Relaxed point defects in Ni7PdSi8 (P-1)

Each is one defect in a periodic cell, named by the atoms that it adds and removes. Nearby atoms may have rearranged, and its site needn't be the most stable one. Unless it was free, the lattice is the bulk crystal's, which may come from another functional.

One interstitial Ni atom (Ni29Pd4Si32), relaxed in r2SCAN with the lattice free:
65
Lattice="-4.1837 3.8739 6.7908 8.3674 -7.7247 -0.0392 2.8451 11.4792 6.7872" pbc="T T T"
Ni 5.512 -5.043 0.85
Si 4.404 -2.836 0.862
Ni 1.365 -1.093 0.912
Si 0.312 0.977 0.873
Si 2.906 -0.357 2.538
Ni -1.278 1.205 2.511
Ni 0.965 2.632 2.527
Si 7.117 -4.278 2.556
Ni 2.906 -2.639 2.596
Ni 5.12 -1.206 2.555
Ni 5.549 -4.959 4.145
Si 4.521 -2.881 4.174
Ni 6.815 -2.662 4.193
Ni 1.344 -1.159 4.188
Ni 9.014 -1.233 4.152
Si 4.806 0.422 4.167
Si 0.345 1.04 4.202
Si 7.994 0.97 4.218
Ni 2.595 1.23 4.211
Ni 4.85 2.667 4.206
Si 0.651 4.205 4.221
Si 3.821 4.776 4.187
Pd 5.158 -1.217 5.903
Si 7.522 -1.046 5.895
Si 2.795 -0.39 5.852
Ni -1.148 1.213 5.882
Ni 6.397 1.172 5.863
Ni 8.595 2.617 5.897
Ni 0.958 2.665 5.908
Si 3.26 2.875 5.876
Si -1.273 3.487 5.932
Si 6.38 3.453 5.9
Ni 2.189 4.956 5.914
Pd 4.529 6.399 5.899
Si 1.976 7.199 5.903
Ni 3.517 8.766 5.929
Pd 2.571 1.229 7.616
Ni 4.862 2.692 7.617
Si 0.655 4.201 7.625
Si 8.334 4.164 7.596
Si 3.808 4.792 7.642
Ni 6.121 5.001 7.622
Ni -1.56 5.06 7.624
Si -0.504 8.699 7.636
Si 4.931 0.422 7.65
Ni 0.633 6.47 7.681
Si 4.366 8.055 7.795
Pd 1.806 8.907 7.75
Si 3.224 2.889 9.338
Si 6.394 3.431 9.303
Ni 2.198 4.983 9.322
Ni 4.472 6.412 9.327
Si 6.744 6.629 9.295
Si -0.964 6.684 9.324
Ni 0.244 10.305 9.338
Si 2.256 7.222 9.368
Ni -1.99 8.868 9.362
Si 2.56 10.572 9.374
Si 0.026 11.95 10.804
Ni 6.033 5.043 10.909
Si 4.149 8.033 10.996
Ni 1.942 8.869 10.96
Si 6.674 6.804 12.655
Ni 5.681 8.829 12.679
Si 2.689 10.485 12.695
